Relaxed point defects in Ti5P3 (Pnma)

Each is one defect in a periodic cell, named by the atoms that it adds and removes. Nearby atoms may have rearranged, and its site needn't be the most stable one. Unless it was free, the lattice is the bulk crystal's, which may come from another functional.

One interstitial Al atom (AlP24Ti40), relaxed in r2SCAN with the lattice free:
65
Lattice="0.0979 7.4907 6.5738 0.0159 -7.4353 6.5092 9.7608 0.0246 -6.4566" pbc="T T T"
P 6.473 0.053 -2.715
P 9.535 -1.835 -2.637
Ti 8.948 -4.086 -2.146
Ti 9.139 0.41 -1.922
Ti 9.074 3.413 -1.94
Ti 4.171 0.358 -1.2
Ti 7.063 -1.656 -1.057
Ti 6.89 1.871 -0.944
P 4.744 -1.862 -0.439
P 1.639 0.104 -0.42
P 7.782 -3.767 -0.108
Ti 9.845 5.593 -0.055
Ti 9.705 -2.012 -0.049
Ti 9.722 -5.389 0.242
Ti 9.812 1.984 0.263
P 8.124 0.014 0.509
P 8.09 3.824 0.498
P 5.015 1.913 0.56
Ti 2.838 -1.827 1.011
Ti 2.672 1.825 1.128
Ti 5.745 -3.371 1.232
Ti 5.557 -0.296 1.327
Ti 5.684 4.091 1.307
Al 8.529 -3.692 1.992
Ti 0.646 -0.328 2.023
Ti 7.575 -5.964 2.286
Ti 7.659 1.846 2.291
Ti 7.817 5.649 2.365
Ti 7.793 -1.427 2.533
P 0.211 1.953 2.692
P 3.172 -3.62 2.885
P 3.204 -0.062 2.864
P 3.347 3.848 2.941
Ti 4.867 -5.52 3.109
Ti 4.9 1.909 3.131
Ti 4.922 -1.878 3.496
Ti 4.986 5.603 3.572
P 6.67 -3.801 3.652
P 6.625 3.669 3.703
P 6.553 0.134 3.799
P 9.714 -1.782 3.935
Ti 2 -5.558 4.241
Ti 2.11 -1.828 4.32
Ti 2.064 1.893 4.277
Ti 2.283 5.671 4.419
Ti 9.173 0.448 4.615
Ti 4.137 -4.022 5.324
Ti 4.193 0.34 5.327
Ti 4.198 3.424 5.373
Ti 7.194 -1.774 5.525
Ti 6.864 1.741 5.582
P 4.868 -1.851 6.048
P 1.688 0.056 6.095
P 1.78 -3.724 6.182
P 1.798 3.694 6.167
P 8.181 -0.013 7.024
P 5.048 1.925 7.134
Ti 2.977 -1.742 7.514
Ti 2.709 1.842 7.646
Ti 5.615 -0.304 7.872
Ti 0.761 -0.319 8.555
Ti 0.849 4.149 8.62
Ti 1.131 -3.227 8.696
P 0.274 1.904 9.228
P 3.288 -0.012 9.41
